Relaxed structures from a DFT study of the reaction N-AlCl2* + NH3 → N-AlCl(NH2)* + HCl (co-reactant's ligand exchange; following N-H* + AlCl3 → N-AlCl2* + HCl; the grafted Al is bonded to one N and two NH2 of the surface) on AlN(10-10), with one NH2 on each top Al and one H on each top N

They can include metastable forms and reference structures, such as a clean host or a free molecule. Learned potentials proposed many of the starting structures, and made any amorphous part.

A slab (Al49Cl2H38N61), relaxed in r2SCAN+rVV10 with the first 72 atoms held:
150
Lattice="10.556 0 0 -4.6852 8.7729 0 0 0 30" pbc="T T F"
H 1.182 0.505 6
H 3.919 1.971 6
H 6.657 3.428 6
H -1.161 4.895 6
H 1.577 6.352 6
H 4.315 7.818 6
H 2.739 0.37 6.476
H 5.476 1.83 6.475
H 8.215 3.294 6.476
H 0.396 4.754 6.475
H 3.135 6.218 6.476
H 5.872 7.679 6.476
N 1.778 0.233 6.77
N 4.515 1.695 6.77
N 7.253 3.156 6.771
N -0.566 4.62 6.77
N 2.173 6.081 6.771
N 4.91 7.544 6.77
H 8.093 1.277 7.665
H 0.274 2.738 7.665
H 3.012 4.201 7.665
H 5.75 5.662 7.665
H -2.068 7.125 7.665
H 0.67 8.586 7.665
Al 1.391 0.721 8.49
Al 4.128 2.183 8.49
Al 6.866 3.645 8.49
Al -0.952 5.107 8.49
Al 1.786 6.569 8.49
Al 4.524 8.031 8.49
N 8.298 0.921 8.607
N 0.48 2.384 8.607
N 3.218 3.846 8.607
N 5.956 5.308 8.607
N -1.863 6.77 8.607
N 0.875 8.232 8.607
N 3.023 0.95 9.423
N 5.761 2.412 9.423
N -2.057 3.875 9.423
N 0.681 5.337 9.423
N 3.418 6.799 9.423
N -4.4 8.261 9.423
Al 6.633 0.752 9.457
Al 9.371 2.214 9.457
Al 1.553 3.676 9.457
Al 4.29 5.138 9.457
Al 7.028 6.6 9.457
Al -0.79 8.062 9.457
Al 0.003 0.001 11.213
N 6.924 0.212 11.232
Al 2.741 1.463 11.213
N -0.894 1.674 11.232
Al 5.479 2.925 11.213
N 1.843 3.136 11.232
Al -2.339 4.387 11.213
N 4.581 4.598 11.232
Al 0.398 5.849 11.213
N -3.237 6.06 11.232
Al 3.136 7.311 11.213
N -0.499 7.522 11.232
Al 5.278 0.001 12.131
N 1.648 0.213 12.116
Al 8.016 1.463 12.131
N 4.386 1.676 12.116
Al 0.198 2.925 12.131
N 7.124 3.138 12.116
Al 2.936 4.387 12.131
N -0.694 4.6 12.116
Al 5.673 5.849 12.131
N 2.043 6.062 12.116
Al -2.145 7.311 12.131
N 4.781 7.524 12.116
Al 1.371 0.735 13.904
N 8.296 0.942 13.92
Al 4.109 2.192 13.908
N 0.476 2.408 13.917
Al 6.843 3.656 13.905
N 3.214 3.866 13.922
Al -0.969 5.117 13.91
N 5.948 5.33 13.918
Al 1.766 6.579 13.906
N -1.868 6.789 13.918
Al 4.503 8.041 13.909
N 0.871 8.254 13.918
Al 6.65 0.733 14.814
N 3.013 0.942 14.805
Al -1.168 2.196 14.818
N 5.756 2.406 14.808
Al 1.567 3.654 14.821
N 8.488 3.866 14.801
Al 4.307 5.115 14.823
N 0.68 5.333 14.813
Al 7.04 6.58 14.816
N 3.409 6.789 14.81
Al -0.778 8.041 14.811
N -4.403 8.257 14.802
Al 0.001 0.034 16.575
N 6.926 0.205 16.608
Al 2.75 1.49 16.591
N -0.881 1.685 16.606
Al 5.443 2.928 16.595
N 1.836 3.13 16.608
Al 8.186 4.407 16.572
N 4.589 4.601 16.615
Al 0.401 5.87 16.599
N 7.303 6.058 16.603
Al 3.118 7.315 16.593
N -0.496 7.521 16.601
Al 5.259 0.031 17.447
N 1.668 0.189 17.436
N 7.128 3.107 17.428
N -0.709 4.599 17.401
N 4.789 7.531 17.407
Al 8.045 1.432 17.531
N 4.375 1.687 17.467
Al 0.195 2.944 17.54
Al 2.965 4.323 17.531
Al 5.663 5.855 17.54
N 2.068 6.011 17.475
Al -2.134 7.267 17.531
H -0.844 4.977 18.348
H 1.532 0.456 18.416
H 6.983 3.372 18.407
H 4.57 7.864 18.354
H 2.009 6.31 18.467
N -1.833 6.686 19.241
N 8.361 0.906 19.26
N 0.384 2.781 19.331
N 3.321 3.61 19.253
N 5.694 5.592 19.34
N 0.555 8.76 19.316
Al 4.262 1.816 19.396
H 9.292 1.203 19.549
H -2.467 5.955 19.543
H 2.419 3.544 19.731
H 0.064 7.968 19.723
H 6.147 0.002 19.767
H 3.883 4.281 19.773
H 5.959 4.752 19.842
H 0.89 2.102 19.883
H -0.258 3.267 19.942
H 6.005 6.379 19.898
H 7.744 1.316 19.957
H -1.842 7.37 19.99
H 3.188 7.757 20.234
H 3.749 6.245 20.302
N 2.885 6.785 20.33
Cl 2.677 0.93 20.686
Cl 5.874 2.635 20.7
H 2.486 6.675 21.255

A slab (Al49Cl2H38N61), relaxed in r2SCAN+rVV10 with the first 72 atoms held:
150
Lattice="10.556 0 0 -4.6852 8.7729 0 0 0 30" pbc="T T F"
H 1.182 0.505 6
H 3.919 1.971 6
H 6.657 3.428 6
H -1.161 4.895 6
H 1.577 6.352 6
H 4.315 7.818 6
H 2.739 0.37 6.476
H 5.476 1.83 6.475
H 8.215 3.294 6.476
H 0.396 4.754 6.475
H 3.135 6.218 6.476
H 5.872 7.679 6.476
N 1.778 0.233 6.77
N 4.515 1.695 6.77
N 7.253 3.156 6.771
N -0.566 4.62 6.77
N 2.173 6.081 6.771
N 4.91 7.544 6.77
H 8.093 1.277 7.665
H 0.274 2.738 7.665
H 3.012 4.201 7.665
H 5.75 5.662 7.665
H -2.068 7.125 7.665
H 0.67 8.586 7.665
Al 1.391 0.721 8.49
Al 4.128 2.183 8.49
Al 6.866 3.645 8.49
Al -0.952 5.107 8.49
Al 1.786 6.569 8.49
Al 4.524 8.031 8.49
N 8.298 0.921 8.607
N 0.48 2.384 8.607
N 3.218 3.846 8.607
N 5.956 5.308 8.607
N -1.863 6.77 8.607
N 0.875 8.232 8.607
N 3.023 0.95 9.423
N 5.761 2.412 9.423
N -2.057 3.875 9.423
N 0.681 5.337 9.423
N 3.418 6.799 9.423
N -4.4 8.261 9.423
Al 6.633 0.752 9.457
Al 9.371 2.214 9.457
Al 1.553 3.676 9.457
Al 4.29 5.138 9.457
Al 7.028 6.6 9.457
Al -0.79 8.062 9.457
Al 0.003 0.001 11.213
N 6.924 0.212 11.232
Al 2.741 1.463 11.213
N -0.894 1.674 11.232
Al 5.479 2.925 11.213
N 1.843 3.136 11.232
Al -2.339 4.387 11.213
N 4.581 4.598 11.232
Al 0.398 5.849 11.213
N -3.237 6.06 11.232
Al 3.136 7.311 11.213
N -0.499 7.522 11.232
Al 5.278 0.001 12.131
N 1.648 0.213 12.116
Al 8.016 1.463 12.131
N 4.386 1.676 12.116
Al 0.198 2.925 12.131
N 7.124 3.138 12.116
Al 2.936 4.387 12.131
N -0.694 4.6 12.116
Al 5.673 5.849 12.131
N 2.043 6.062 12.116
Al -2.145 7.311 12.131
N 4.781 7.524 12.116
Al 1.371 0.735 13.904
N 8.296 0.942 13.92
Al 4.109 2.192 13.908
N 0.476 2.408 13.916
Al 6.843 3.656 13.905
N 3.215 3.866 13.921
Al -0.969 5.117 13.91
N 5.948 5.33 13.917
Al 1.767 6.579 13.906
N -1.868 6.789 13.918
Al 4.503 8.04 13.909
N 0.872 8.254 13.918
Al 6.651 0.733 14.815
N 3.013 0.942 14.805
Al -1.168 2.196 14.818
N 5.756 2.406 14.808
Al 1.567 3.654 14.821
N 8.488 3.866 14.801
Al 4.307 5.115 14.823
N 0.68 5.333 14.813
Al 7.04 6.58 14.816
N 3.409 6.789 14.811
Al -0.779 8.041 14.811
N -4.403 8.257 14.803
Al 0.001 0.034 16.576
N 6.926 0.206 16.607
Al 2.75 1.49 16.591
N -0.88 1.686 16.606
Al 5.443 2.928 16.595
N 1.836 3.13 16.608
Al 8.186 4.407 16.572
N 4.589 4.601 16.615
Al 0.401 5.87 16.599
N 7.302 6.058 16.603
Al 3.118 7.315 16.594
N -0.496 7.521 16.6
Al 5.259 0.031 17.445
N 1.668 0.189 17.436
N 7.128 3.107 17.429
N -0.709 4.599 17.401
N 4.789 7.532 17.408
Al 8.045 1.433 17.532
N 4.375 1.686 17.466
Al 0.195 2.945 17.541
Al 2.965 4.323 17.531
Al 5.662 5.855 17.54
N 2.068 6.011 17.476
Al -2.134 7.266 17.531
H -0.847 4.981 18.346
H 1.534 0.454 18.417
H 6.983 3.374 18.407
H 4.569 7.862 18.356
H 2.003 6.308 18.469
N -1.831 6.68 19.238
N 8.36 0.908 19.262
N 0.389 2.786 19.332
N 3.323 3.607 19.251
N 5.692 5.592 19.34
N 0.563 8.761 19.313
Al 4.266 1.814 19.395
H 9.292 1.205 19.548
H -2.478 5.96 19.542
H 2.42 3.538 19.728
H 0.081 7.97 19.731
H 6.162 0.007 19.751
H 3.885 4.276 19.774
H 5.957 4.755 19.845
H 0.884 2.101 19.885
H -0.228 3.302 19.945
H 5.992 6.382 19.901
H 7.747 1.328 19.956
H -1.824 7.362 19.988
H 3.745 6.24 20.291
N 2.876 6.769 20.344
H 3.168 7.746 20.287
Cl 2.681 0.925 20.683
Cl 5.872 2.638 20.704
H 2.484 6.618 21.267

A slab (Al49Cl2H38N61), relaxed in r2SCAN+rVV10 with the first 72 atoms held:
150
Lattice="10.556 0 0 -4.6852 8.7729 0 0 0 30" pbc="T T F"
H 1.182 0.505 6
H 3.919 1.971 6
H 6.657 3.428 6
H -1.161 4.895 6
H 1.577 6.352 6
H 4.315 7.818 6
H 2.739 0.37 6.476
H 5.476 1.83 6.475
H 8.215 3.294 6.476
H 0.396 4.754 6.475
H 3.135 6.218 6.476
H 5.872 7.679 6.476
N 1.778 0.233 6.77
N 4.515 1.695 6.77
N 7.253 3.156 6.771
N -0.566 4.62 6.77
N 2.173 6.081 6.771
N 4.91 7.544 6.77
H 8.093 1.277 7.665
H 0.274 2.738 7.665
H 3.012 4.201 7.665
H 5.75 5.662 7.665
H -2.068 7.125 7.665
H 0.67 8.586 7.665
Al 1.391 0.721 8.49
Al 4.128 2.183 8.49
Al 6.866 3.645 8.49
Al -0.952 5.107 8.49
Al 1.786 6.569 8.49
Al 4.524 8.031 8.49
N 8.298 0.921 8.607
N 0.48 2.384 8.607
N 3.218 3.846 8.607
N 5.956 5.308 8.607
N -1.863 6.77 8.607
N 0.875 8.232 8.607
N 3.023 0.95 9.423
N 5.761 2.412 9.423
N -2.057 3.875 9.423
N 0.681 5.337 9.423
N 3.418 6.799 9.423
N -4.4 8.261 9.423
Al 6.633 0.752 9.457
Al 9.371 2.214 9.457
Al 1.553 3.676 9.457
Al 4.29 5.138 9.457
Al 7.028 6.6 9.457
Al -0.79 8.062 9.457
Al 0.003 0.001 11.213
N 6.924 0.212 11.232
Al 2.741 1.463 11.213
N -0.894 1.674 11.232
Al 5.479 2.925 11.213
N 1.843 3.136 11.232
Al -2.339 4.387 11.213
N 4.581 4.598 11.232
Al 0.398 5.849 11.213
N -3.237 6.06 11.232
Al 3.136 7.311 11.213
N -0.499 7.522 11.232
Al 5.278 0.001 12.131
N 1.648 0.213 12.116
Al 8.016 1.463 12.131
N 4.386 1.676 12.116
Al 0.198 2.925 12.131
N 7.124 3.138 12.116
Al 2.936 4.387 12.131
N -0.694 4.6 12.116
Al 5.673 5.849 12.131
N 2.043 6.062 12.116
Al -2.145 7.311 12.131
N 4.781 7.524 12.116
Al 1.372 0.734 13.905
N 8.297 0.943 13.918
Al 4.11 2.192 13.908
N 0.477 2.408 13.918
Al 6.843 3.658 13.904
N 3.214 3.866 13.922
Al -0.971 5.117 13.909
N 5.949 5.331 13.916
Al 1.766 6.579 13.906
N -1.867 6.79 13.92
Al 4.502 8.04 13.91
N 0.87 8.254 13.918
Al 6.651 0.733 14.811
N 3.015 0.942 14.808
Al -1.168 2.196 14.817
N 5.758 2.407 14.805
Al 1.569 3.653 14.823
N 8.488 3.866 14.803
Al 4.307 5.117 14.821
N 0.678 5.33 14.81
Al 7.04 6.579 14.818
N 3.406 6.789 14.813
Al -0.778 8.041 14.814
N -4.403 8.256 14.801
Al 0 0.035 16.573
N 6.926 0.21 16.601
Al 2.755 1.492 16.594
N -0.88 1.688 16.604
Al 5.448 2.931 16.591
N 1.839 3.132 16.615
Al 8.187 4.406 16.575
N 4.594 4.603 16.607
Al 0.403 5.865 16.592
N 7.304 6.057 16.606
Al 3.114 7.319 16.599
N -0.492 7.519 16.607
Al 5.265 0.035 17.445
N 1.669 0.191 17.43
N 7.131 3.106 17.436
N -0.706 4.597 17.407
N 4.787 7.535 17.401
Al 8.048 1.429 17.532
N 4.381 1.69 17.466
Al 0.2 2.939 17.541
Al 2.975 4.329 17.529
Al 5.659 5.863 17.54
N 2.07 6.012 17.473
Al -2.134 7.27 17.532
H 4.548 7.861 18.347
H 1.531 0.459 18.409
H 6.985 3.368 18.417
H -0.859 4.967 18.354
H 1.859 6.226 18.467
N 8.362 0.852 19.24
N 3.354 3.627 19.25
N 5.302 0.022 19.315
N 0.398 2.771 19.343
N 5.685 5.612 19.33
N -1.868 6.711 19.261
Al 4.328 1.853 19.395
H 9.319 0.996 19.545
H -2.63 6.097 19.546
H 2.467 3.515 19.74
H 1.543 8.759 19.733
H 0.921 2.067 19.849
H 3.888 4.338 19.754
H 0.089 8.052 19.757
H -0.423 2.986 19.898
H 5.957 4.811 19.882
H 5.617 6.411 19.946
H 7.79 1.231 19.988
H -1.876 7.449 19.96
H 0.037 6.059 20.25
N 1.018 5.79 20.347
H 1.002 4.774 20.394
Cl 2.75 0.967 20.698
Cl 5.943 2.676 20.688
H 1.345 6.131 21.245

A slab (Al49Cl2H38N61), relaxed in r2SCAN+rVV10 with the first 72 atoms held:
150
Lattice="10.556 0 0 -4.6852 8.7729 0 0 0 30" pbc="T T F"
H 1.182 0.505 6
H 3.92 1.971 6
H 6.657 3.428 6
H -1.161 4.895 6
H 1.577 6.352 6
H 4.315 7.818 6
H 2.739 0.37 6.476
H 5.476 1.83 6.475
H 8.215 3.294 6.476
H 0.396 4.754 6.476
H 3.135 6.218 6.476
H 5.872 7.679 6.476
N 1.778 0.233 6.77
N 4.515 1.695 6.77
N 7.253 3.156 6.77
N -0.566 4.62 6.77
N 2.173 6.081 6.771
N 4.91 7.544 6.77
H 8.093 1.277 7.665
H 0.274 2.738 7.665
H 3.012 4.201 7.665
H 5.75 5.662 7.665
H -2.068 7.125 7.665
H 0.67 8.586 7.665
Al 1.391 0.721 8.49
Al 4.128 2.183 8.49
Al 6.866 3.645 8.49
Al -0.952 5.107 8.49
Al 1.786 6.569 8.49
Al 4.524 8.031 8.49
N 8.298 0.921 8.608
N 0.48 2.384 8.607
N 3.218 3.846 8.607
N 5.956 5.308 8.607
N -1.863 6.77 8.607
N 0.875 8.232 8.607
N 3.023 0.95 9.423
N 5.761 2.412 9.423
N -2.057 3.875 9.423
N 0.681 5.337 9.423
N 3.418 6.799 9.423
N -4.4 8.261 9.423
Al 6.633 0.752 9.457
Al 9.371 2.214 9.457
Al 1.553 3.676 9.457
Al 4.29 5.138 9.457
Al 7.028 6.6 9.457
Al -0.79 8.062 9.457
Al 0.003 0.001 11.213
N 6.924 0.212 11.232
Al 2.741 1.463 11.213
N -0.894 1.674 11.232
Al 5.479 2.925 11.213
N 1.844 3.136 11.232
Al -2.339 4.387 11.213
N 4.581 4.598 11.232
Al 0.398 5.849 11.213
N -3.237 6.06 11.232
Al 3.136 7.311 11.213
N -0.499 7.522 11.232
Al 5.278 0.001 12.131
N 1.648 0.214 12.116
Al 8.016 1.463 12.131
N 4.386 1.676 12.116
Al 0.198 2.925 12.131
N 7.124 3.138 12.116
Al 2.936 4.387 12.131
N -0.694 4.6 12.116
Al 5.673 5.849 12.131
N 2.043 6.062 12.116
Al -2.145 7.311 12.131
N 4.781 7.524 12.116
Al 1.372 0.735 13.905
N 8.297 0.942 13.918
Al 4.109 2.192 13.909
N 0.477 2.408 13.918
Al 6.843 3.657 13.904
N 3.214 3.866 13.922
Al -0.97 5.117 13.909
N 5.949 5.331 13.917
Al 1.766 6.579 13.906
N -1.867 6.789 13.92
Al 4.502 8.039 13.91
N 0.87 8.254 13.918
Al 6.651 0.733 14.812
N 3.015 0.942 14.808
Al -1.168 2.196 14.817
N 5.758 2.407 14.806
Al 1.569 3.653 14.824
N 8.488 3.866 14.802
Al 4.307 5.117 14.822
N 0.678 5.33 14.811
Al 7.04 6.579 14.818
N 3.406 6.789 14.813
Al -0.778 8.041 14.815
N -4.403 8.256 14.801
Al 0 0.035 16.573
N 6.926 0.21 16.601
Al 2.755 1.492 16.595
N -0.88 1.687 16.604
Al 5.448 2.931 16.592
N 1.84 3.132 16.616
Al 8.187 4.406 16.575
N 4.593 4.602 16.608
Al 0.403 5.864 16.593
N 7.304 6.057 16.606
Al 3.115 7.319 16.599
N -0.492 7.519 16.608
Al 5.265 0.035 17.446
N 1.669 0.191 17.429
N 7.131 3.106 17.436
N -0.707 4.596 17.407
N 4.788 7.535 17.401
Al 8.048 1.429 17.532
N 4.381 1.69 17.467
Al 0.2 2.939 17.54
Al 2.975 4.328 17.531
Al 5.66 5.863 17.541
N 2.069 6.012 17.475
Al -2.135 7.27 17.531
H 4.549 7.859 18.348
H 1.532 0.458 18.409
H 6.985 3.368 18.416
H -0.861 4.965 18.353
H 1.857 6.229 18.467
N 8.365 0.854 19.24
N 5.307 0.023 19.315
N 0.399 2.769 19.342
N 3.36 3.63 19.252
N 5.69 5.614 19.331
N -1.871 6.71 19.259
Al 4.331 1.853 19.396
H 9.322 0.998 19.544
H -2.634 6.098 19.545
H 3.901 4.342 19.748
H 1.55 8.76 19.729
H 0.929 2.07 19.848
H 2.478 3.524 19.753
H 0.1 8.051 19.762
H -0.421 2.979 19.9
H 5.962 4.812 19.883
H 5.647 6.418 19.943
H 7.793 1.232 19.988
H -1.873 7.448 19.959
H 0.002 6.046 20.228
N 0.983 5.782 20.344
H 0.976 4.764 20.364
Cl 2.751 0.964 20.695
Cl 5.946 2.677 20.687
H 1.282 6.102 21.259

A slab (Al49ClH37N61), relaxed in r2SCAN+rVV10 with the first 72 atoms held:
148
Lattice="10.556 0 0 -4.6852 8.7729 0 0 0 30" pbc="T T F"
H 1.182 0.505 6
H 3.919 1.971 6
H 6.657 3.428 6
H -1.161 4.895 6
H 1.577 6.352 6
H 4.315 7.818 6
H 2.739 0.37 6.476
H 5.476 1.83 6.475
H 8.215 3.294 6.476
H 0.396 4.754 6.475
H 3.135 6.218 6.476
H 5.872 7.679 6.476
N 1.778 0.233 6.77
N 4.515 1.695 6.77
N 7.253 3.156 6.771
N -0.566 4.62 6.77
N 2.173 6.081 6.771
N 4.91 7.544 6.77
H 8.093 1.277 7.665
H 0.274 2.738 7.665
H 3.012 4.201 7.665
H 5.75 5.662 7.665
H -2.068 7.125 7.665
H 0.67 8.586 7.665
Al 1.391 0.721 8.49
Al 4.128 2.183 8.49
Al 6.866 3.645 8.49
Al -0.952 5.107 8.49
Al 1.786 6.569 8.49
Al 4.524 8.031 8.49
N 8.298 0.921 8.607
N 0.48 2.384 8.607
N 3.218 3.846 8.607
N 5.956 5.308 8.607
N -1.863 6.77 8.607
N 0.875 8.232 8.607
N 3.023 0.95 9.423
N 5.761 2.412 9.423
N -2.057 3.875 9.423
N 0.681 5.337 9.423
N 3.418 6.799 9.423
N -4.4 8.261 9.423
Al 6.633 0.752 9.457
Al 9.371 2.214 9.457
Al 1.553 3.676 9.457
Al 4.29 5.138 9.457
Al 7.028 6.6 9.457
Al -0.79 8.062 9.457
Al 0.003 0.001 11.213
N 6.924 0.212 11.232
Al 2.741 1.463 11.213
N -0.894 1.674 11.232
Al 5.479 2.925 11.213
N 1.843 3.136 11.232
Al -2.339 4.387 11.213
N 4.581 4.598 11.232
Al 0.398 5.849 11.213
N -3.237 6.06 11.232
Al 3.136 7.311 11.213
N -0.499 7.522 11.232
Al 5.278 0.001 12.131
N 1.648 0.213 12.116
Al 8.016 1.463 12.131
N 4.386 1.676 12.116
Al 0.198 2.925 12.131
N 7.124 3.138 12.116
Al 2.936 4.387 12.131
N -0.694 4.6 12.116
Al 5.673 5.849 12.131
N 2.043 6.062 12.116
Al -2.145 7.311 12.131
N 4.781 7.524 12.116
Al 1.372 0.735 13.905
N 8.295 0.942 13.92
Al 4.11 2.193 13.909
N 0.476 2.408 13.917
Al 6.843 3.657 13.908
N 3.214 3.867 13.921
Al -0.972 5.117 13.909
N 5.949 5.33 13.916
Al 1.765 6.58 13.905
N -1.868 6.789 13.918
Al 4.504 8.041 13.909
N 0.871 8.254 13.918
Al 6.647 0.735 14.814
N 3.015 0.944 14.806
Al -1.169 2.195 14.818
N 5.756 2.408 14.811
Al 1.569 3.652 14.821
N 8.49 3.867 14.807
Al 4.308 5.114 14.822
N 0.679 5.33 14.812
Al 7.039 6.579 14.817
N 3.407 6.787 14.808
Al -0.778 8.043 14.811
N -4.402 8.257 14.804
Al 0.003 0.036 16.579
N 6.92 0.208 16.604
Al 2.756 1.492 16.594
N -0.884 1.687 16.604
Al 5.445 2.925 16.604
N 1.839 3.136 16.61
Al 8.186 4.404 16.582
N 4.591 4.601 16.61
Al 0.392 5.868 16.589
N 7.304 6.054 16.603
Al 3.122 7.328 16.583
N -0.495 7.519 16.6
N 1.671 0.194 17.429
N 7.132 3.104 17.439
N -0.704 4.598 17.423
N 4.789 7.53 17.398
Al 5.257 0.033 17.459
Al 8.045 1.426 17.535
N 4.376 1.687 17.482
Al 0.2 2.933 17.539
Al 2.976 4.324 17.532
Al 5.66 5.859 17.543
N 2.068 6.018 17.469
Al -2.14 7.274 17.52
H 4.548 7.867 18.342
H 1.589 0.456 18.42
H 6.975 3.356 18.42
H -0.84 4.957 18.375
H 1.904 6.341 18.426
N 8.371 0.826 19.232
N 0.44 2.718 19.328
N 3.301 3.657 19.262
N 5.675 5.595 19.332
N -1.867 6.763 19.262
N 0.555 8.669 19.316
Al 4.213 1.818 19.417
H 9.31 1.05 19.55
H -2.517 6.038 19.554
H 2.386 3.576 19.715
H 0.014 7.878 19.666
H 0.93 1.94 19.755
H 3.854 4.345 19.775
H 1.435 8.681 19.819
H 5.935 4.777 19.866
H 5.744 6.402 19.939
H -2.028 7.518 19.921
H 7.759 1.152 19.972
H -0.291 3.018 19.96
N 2.848 1.075 20.418
Cl 5.918 2.612 20.636
H 3.153 0.316 21.017
H 2.387 1.727 21.044

A slab (Al49ClH37N61), relaxed in r2SCAN+rVV10 with the first 72 atoms held:
148
Lattice="10.556 0 0 -4.6852 8.7729 0 0 0 30" pbc="T T F"
H 1.182 0.505 6
H 3.919 1.971 6
H 6.657 3.428 6
H -1.161 4.895 6
H 1.577 6.352 6
H 4.315 7.818 6
H 2.739 0.37 6.476
H 5.476 1.83 6.475
H 8.215 3.294 6.476
H 0.396 4.754 6.475
H 3.135 6.218 6.476
H 5.872 7.679 6.476
N 1.778 0.233 6.77
N 4.515 1.695 6.77
N 7.253 3.156 6.771
N -0.566 4.62 6.77
N 2.173 6.081 6.771
N 4.91 7.544 6.77
H 8.093 1.277 7.665
H 0.274 2.738 7.665
H 3.012 4.201 7.665
H 5.75 5.662 7.665
H -2.068 7.125 7.665
H 0.67 8.586 7.665
Al 1.391 0.721 8.49
Al 4.128 2.183 8.49
Al 6.866 3.645 8.49
Al -0.952 5.107 8.49
Al 1.786 6.569 8.49
Al 4.524 8.031 8.49
N 8.298 0.921 8.607
N 0.48 2.384 8.607
N 3.218 3.846 8.607
N 5.956 5.308 8.607
N -1.863 6.77 8.607
N 0.875 8.232 8.607
N 3.023 0.95 9.423
N 5.761 2.412 9.423
N -2.057 3.875 9.423
N 0.681 5.337 9.423
N 3.418 6.799 9.423
N -4.4 8.261 9.423
Al 6.633 0.752 9.457
Al 9.371 2.214 9.457
Al 1.553 3.676 9.457
Al 4.29 5.138 9.457
Al 7.028 6.6 9.457
Al -0.79 8.062 9.457
Al 0.003 0.001 11.213
N 6.924 0.212 11.232
Al 2.741 1.463 11.213
N -0.894 1.674 11.232
Al 5.479 2.925 11.213
N 1.843 3.136 11.232
Al -2.339 4.387 11.213
N 4.581 4.598 11.232
Al 0.398 5.849 11.213
N -3.237 6.06 11.232
Al 3.136 7.311 11.213
N -0.499 7.522 11.232
Al 5.278 0.001 12.131
N 1.648 0.213 12.116
Al 8.016 1.463 12.131
N 4.386 1.676 12.116
Al 0.198 2.925 12.131
N 7.124 3.138 12.116
Al 2.936 4.387 12.131
N -0.694 4.6 12.116
Al 5.673 5.849 12.131
N 2.043 6.062 12.116
Al -2.145 7.311 12.131
N 4.781 7.524 12.116
Al 1.372 0.734 13.906
N 8.294 0.942 13.919
Al 4.109 2.192 13.91
N 0.476 2.407 13.917
Al 6.841 3.657 13.904
N 3.216 3.866 13.921
Al -0.972 5.116 13.908
N 5.95 5.333 13.917
Al 1.766 6.581 13.902
N -1.866 6.79 13.921
Al 4.504 8.042 13.909
N 0.87 8.254 13.92
Al 6.647 0.737 14.815
N 3.015 0.941 14.808
Al -1.168 2.194 14.818
N 5.756 2.41 14.809
Al 1.571 3.649 14.821
N 8.486 3.865 14.799
Al 4.309 5.116 14.822
N 0.681 5.328 14.805
Al -3.517 6.583 14.819
N 3.407 6.788 14.807
Al -0.778 8.041 14.818
N -4.403 8.258 14.804
Al 0.007 0.033 16.583
N 6.921 0.213 16.607
Al 2.752 1.482 16.6
N -0.88 1.683 16.604
Al 5.445 2.929 16.6
N 1.843 3.131 16.611
Al 8.179 4.409 16.569
N 4.594 4.607 16.614
Al 0.396 5.863 16.578
N 7.303 6.063 16.606
Al 3.118 7.33 16.579
N -0.487 7.516 16.613
N 1.672 0.175 17.44
N 7.13 3.111 17.438
N -0.704 4.586 17.38
N 4.778 7.535 17.4
Al 5.26 0.04 17.464
Al 8.048 1.434 17.533
N 4.376 1.693 17.473
Al 0.202 2.934 17.537
Al 2.975 4.322 17.53
Al 5.663 5.871 17.544
N 2.068 6.016 17.465
Al -2.122 7.263 17.544
H -0.905 4.921 18.327
H 4.545 7.878 18.342
H 1.605 0.478 18.423
H 6.98 3.365 18.42
H 1.906 6.346 18.419
N 8.374 0.863 19.244
N 0.445 2.77 19.324
N 3.338 3.696 19.269
N 5.751 5.671 19.339
N -1.829 6.758 19.274
N 0.638 8.731 19.32
Al 4.223 1.849 19.401
H 9.326 1.058 19.54
H 1.049 2.063 19.74
H 3.922 4.384 19.745
H -0.972 6.455 19.71
H 2.445 3.629 19.763
H -2.612 6.33 19.756
H 0.043 8.092 19.831
H 1.543 8.749 19.776
H 6.02 4.876 19.902
H 7.787 1.238 19.982
H -0.309 2.984 19.963
H 5.544 6.448 19.952
N 2.78 1.073 20.24
H 2.774 0.069 20.386
Cl 5.885 2.663 20.681
H 2.489 1.508 21.108
